Relaxed structures: P-43m Cu3NbSe4(110) on P-4m2 InGaSb2(100) [zincblende (110)]

2 cells of Cu3NbSe4(110) on 3 of InGaSb2(100), with [1-10] along [011]; the film is strained by −1.6% and −3.2% in the plane and +1.9% along its normal. The learned potential PET-MAD placed the film on the substrate, for up to three pairs of terminations. DFT then relaxed up to 6 Å on each side of the interface, with the rest of the substrate held and the rest of the film rigid, and the same atoms of each slab alone.

The interface (36 Cu, 15 Ga, 15 In, 12 Nb, 30 Sb and 48 Se atoms), relaxed in r2SCAN+rVV10:
156
Lattice="4.4447 6.3882 0 -8.8893 6.3882 0 0 0 60.48" pbc="T T F"
Sb -2.229 4.46 7.207
Sb 2.215 4.46 7.207
Sb -2.229 10.848 7.207
In -4.452 5.939 7.957
In -0.007 5.939 7.957
In -4.452 12.327 7.957
Sb 0.003 1.752 9.649
Ga -2.217 3.246 9.589
Ga 2.228 3.246 9.589
Sb -4.441 8.14 9.649
Sb 0.003 8.14 9.649
Ga -2.217 9.634 9.589
In 0 0 11.866
Sb -2.222 4.681 11.866
Sb 2.222 4.681 11.866
In -4.445 6.388 11.866
In 0 6.388 11.866
Sb -2.222 11.069 11.866
Sb 0 1.708 14.089
Ga -2.222 3.194 14.089
Ga 2.222 3.194 14.089
Sb -4.445 8.096 14.089
Sb 0 8.096 14.089
Ga -2.222 9.582 14.089
In 0 0 16.311
Sb -2.222 4.681 16.311
Sb 2.222 4.681 16.311
In -4.445 6.388 16.311
In 0 6.388 16.311
Sb -2.222 11.069 16.311
Sb 0 1.708 18.533
Ga -2.222 3.194 18.533
Ga 2.222 3.194 18.533
Sb -4.445 8.096 18.533
Sb 0 8.096 18.533
Ga -2.222 9.582 18.533
In 0 0 20.756
Sb -2.222 4.681 20.756
Sb 2.222 4.681 20.756
In -4.445 6.388 20.756
In 0 6.388 20.756
Sb -2.222 11.069 20.756
Ga -2.172 3.15 22.916
Sb 0.01 1.641 23.021
Ga 2.176 3.215 22.988
Sb -4.461 8.124 22.963
Sb 0.016 8.105 22.992
Ga -2.215 9.586 22.964
Sb -2.079 4.671 25.09
In -4.321 6.29 25.063
Sb 2.215 4.642 25.233
Sb -2.266 11.143 25.163
In 0.079 6.478 25.288
In -0.082 0.08 25.385
Ga -2.329 9.285 27.032
Ga -6.811 9.152 27.143
Ga -2.104 3.12 27.232
Sb -4.589 7.704 27.495
Sb 0.017 8.215 27.54
Sb -0.122 1.457 27.838
Se -2.284 5.229 28.983
Cu -3.719 9.511 29.077
Cu -0.277 6.462 29.226
Se -6.032 10.174 29.335
Se -5.772 5.781 30.792
Nb -5.413 8.199 30.892
Cu -3.453 6.201 30.994
Nb -1.124 4.714 31.097
Se 1.014 5.936 31.12
Se -2.97 8.604 31.142
Se -0.769 2.343 31.192
Cu 1.345 3.548 31.197
Cu -6.524 6.411 32.984
Se -6.464 8.83 33.042
Cu -4.191 9.507 33.014
Cu -2.069 3.103 33.088
Se -2.363 5.502 33.066
Se 0.043 8.799 33.084
Se -4.355 11.97 33.055
Cu -0.135 6.4 33.18
Se -0.947 2.428 35.083
Se 1.179 5.532 35.086
Se -5.392 5.622 35.083
Cu 3.432 6.392 35.087
Nb 1.198 7.981 35.083
Se -3.265 8.726 35.086
Cu -1.012 9.586 35.087
Nb -3.246 11.175 35.083
Cu -2.092 3.172 37.102
Se -2.153 5.591 37.115
Cu -6.537 6.366 37.102
Cu 0.128 6.369 37.117
Se -6.597 8.785 37.115
Se 0.07 8.787 37.102
Cu -4.317 9.563 37.117
Se -4.374 11.981 37.102
Se -1.043 2.338 39.137
Cu 1.21 3.198 39.138
Nb -1.024 4.787 39.134
Se -5.488 5.532 39.137
Se 1.275 5.622 39.134
Cu -3.235 6.392 39.138
Nb -5.468 7.981 39.134
Se -3.169 8.816 39.134
Cu -2.094 3.175 41.168
Se -2.152 5.593 41.154
Cu -6.539 6.369 41.168
Cu 0.13 6.366 41.154
Se -6.597 8.787 41.154
Se 0.07 8.785 41.166
Cu -4.314 9.56 41.154
Se -4.375 11.979 41.166
Se -0.947 2.428 43.185
Se 1.179 5.532 43.188
Se -5.392 5.622 43.185
Cu 3.432 6.392 43.189
Nb 1.198 7.981 43.185
Se -3.265 8.726 43.188
Cu -1.012 9.586 43.189
Nb -3.246 11.175 43.185
Cu -2.092 3.172 45.205
Se -2.153 5.591 45.217
Cu -6.537 6.366 45.205
Cu 0.128 6.369 45.219
Se -6.597 8.785 45.217
Se 0.07 8.787 45.205
Cu -4.317 9.563 45.219
Se -4.374 11.981 45.205
Se -1.043 2.338 47.239
Cu 1.21 3.198 47.24
Nb -1.024 4.787 47.236
Se -5.488 5.532 47.239
Se 1.275 5.622 47.236
Cu -3.235 6.392 47.24
Nb -5.468 7.981 47.236
Se -3.169 8.816 47.236
Cu -2.154 3.169 49.228
Se -2.159 5.592 49.247
Cu -6.599 6.363 49.228
Se -6.604 8.786 49.247
Cu 0.16 6.316 49.29
Se 0.043 8.737 49.304
Cu -4.285 9.51 49.29
Se -4.402 11.931 49.304
Se -0.893 2.453 51.155
Se -5.338 5.647 51.155
Se 1.189 5.564 51.337
Cu 3.449 6.413 51.305
Nb 1.199 7.97 51.323
Se -3.256 8.758 51.337
Cu -0.996 9.607 51.305
Nb -3.245 11.164 51.323
Cu -2.199 3.472 52.78
Cu -6.643 6.666 52.78
Se 0.175 9.013 53.324
Se -4.27 12.207 53.324

The strained slab of P-43m Cu3NbSe4(110) alone (36 Cu, 12 Nb and 48 Se atoms), relaxed in r2SCAN+rVV10:
96
Lattice="4.4447 6.3882 0 -8.8893 6.3882 0 0 0 38.4" pbc="T T F"
Se -2.016 5.796 7.037
Se -6.461 8.989 7.037
Cu 0.089 6.591 7.529
Cu -4.357 9.786 7.529
Se -0.997 2.36 9.026
Nb -0.996 4.774 9.046
Se -5.44 5.554 9.026
Nb -5.441 7.967 9.046
Cu 1.262 3.222 9.061
Cu -3.182 6.417 9.061
Se 1.36 5.642 9.212
Se -3.085 8.837 9.211
Cu -2.034 3.124 11.068
Se -2.158 5.543 11.073
Cu -6.478 6.318 11.068
Cu 0.091 6.346 11.134
Se -6.603 8.737 11.073
Se 0.097 8.773 11.11
Cu -4.354 9.54 11.134
Se -4.348 11.967 11.11
Se -0.912 2.415 13.121
Se 1.214 5.519 13.124
Se -5.357 5.609 13.121
Cu 3.467 6.38 13.126
Nb 1.233 7.968 13.121
Se -3.23 8.713 13.124
Cu -0.977 9.574 13.126
Nb -3.211 11.162 13.121
Cu -2.057 3.159 15.141
Cu -6.502 6.354 15.141
Se 0.105 8.774 15.142
Se -4.339 11.969 15.142
Se -2.118 5.578 15.154
Cu 0.163 6.356 15.156
Se -6.562 8.773 15.154
Cu -4.282 9.55 15.156
Se -1.008 2.325 17.176
Cu 1.245 3.186 17.177
Nb -0.989 4.774 17.173
Se -5.453 5.519 17.176
Se 1.31 5.609 17.173
Cu -3.2 6.38 17.177
Nb -5.434 7.968 17.173
Se -3.134 8.804 17.173
Cu -2.059 3.162 19.207
Se -2.117 5.58 19.193
Cu -6.504 6.356 19.207
Cu 0.165 6.354 19.193
Se -6.562 8.774 19.193
Se 0.104 8.773 19.205
Cu -4.28 9.548 19.193
Se -4.34 11.967 19.205
Se -0.912 2.415 21.224
Se 1.214 5.519 21.227
Se -5.357 5.609 21.224
Cu 3.467 6.38 21.228
Nb 1.233 7.968 21.224
Se -3.23 8.713 21.227
Cu -0.977 9.574 21.228
Nb -3.211 11.162 21.224
Cu -2.057 3.159 23.244
Cu -6.502 6.354 23.244
Se 0.105 8.774 23.244
Se -4.339 11.969 23.244
Se -2.118 5.578 23.256
Cu 0.163 6.356 23.258
Se -6.562 8.773 23.256
Cu -4.282 9.55 23.258
Se -1.008 2.325 25.278
Cu 1.245 3.186 25.279
Nb -0.989 4.774 25.275
Se -5.453 5.519 25.278
Se 1.31 5.609 25.275
Cu -3.2 6.38 25.279
Nb -5.434 7.968 25.275
Se -3.134 8.804 25.275
Cu -2.119 3.156 27.267
Se -2.125 5.579 27.286
Cu 0.194 6.303 27.329
Cu -6.564 6.351 27.267
Se 0.077 8.724 27.343
Se -6.569 8.773 27.286
Cu -4.25 9.498 27.329
Se -4.367 11.918 27.343
Se -0.858 2.441 29.194
Se -5.303 5.635 29.194
Cu 3.484 6.4 29.344
Cu -0.961 9.594 29.344
Se 1.224 5.551 29.375
Nb 1.234 7.957 29.362
Se -3.221 8.745 29.375
Nb -3.211 11.152 29.362
Cu -2.164 3.46 30.819
Cu -6.609 6.654 30.819
Se 0.21 9 31.363
Se -4.235 12.194 31.363
